Relaxed crystal structures

SrHfO3 (Pm-3m), relaxed in r2SCANh:
{"group": "Pm-3m", "cell": {"a": 4.112}, "sites": [["Sr", "1a", 0, 0, 0], ["Hf", "1b", 0.5, 0.5, 0.5], ["O", "3c", 0, 0.5, 0.5]]}

PbHfO3 (Pm-3m), relaxed in r2SCANh:
{"group": "Pm-3m", "cell": {"a": 4.125}, "sites": [["Pb", "1a", 0, 0, 0], ["Hf", "1b", 0.5, 0.5, 0.5], ["O", "3c", 0, 0.5, 0.5]]}

TlPaO3 (Pm-3m), relaxed in r2SCANh:
{"group": "Pm-3m", "cell": {"a": 4.368}, "sites": [["Tl", "1a", 0, 0, 0], ["Pa", "1b", 0.5, 0.5, 0.5], ["O", "3c", 0, 0.5, 0.5]]}

TlPaO3 (Pm-3m), relaxed in HSEsol:
{"group": "Pm-3m", "cell": {"a": 4.334}, "sites": [["Tl", "1a", 0, 0, 0], ["Pa", "1b", 0.5, 0.5, 0.5], ["O", "3c", 0, 0.5, 0.5]]}

InPaO3 (Pm-3m), relaxed in r2SCANh:
{"group": "Pm-3m", "cell": {"a": 4.366}, "sites": [["In", "1a", 0, 0, 0], ["Pa", "1b", 0.5, 0.5, 0.5], ["O", "3c", 0, 0.5, 0.5]]}

InPaO3 (R3m), no spin, relaxed in r2SCANh:
{"group": "R3m", "cell": {"a": 6.203, "c": 7.432}, "sites": [["In", "3a", 0, 0, 0], ["Pa", "3a", 0, 0, 0.4634], ["O", "9b", 0.1557, 0.8443, 0.2711]]}

BeThO3 (Pm-3m), relaxed in r2SCANh:
{"group": "Pm-3m", "cell": {"a": 3.634}, "sites": [["Th", "1a", 0, 0, 0], ["Be", "1b", 0.5, 0.5, 0.5], ["O", "3c", 0, 0.5, 0.5]]}

PbSiO3 (Pm-3m), relaxed in r2SCANh:
{"group": "Pm-3m", "cell": {"a": 3.699}, "sites": [["Pb", "1a", 0, 0, 0], ["Si", "1b", 0.5, 0.5, 0.5], ["O", "3c", 0, 0.5, 0.5]]}
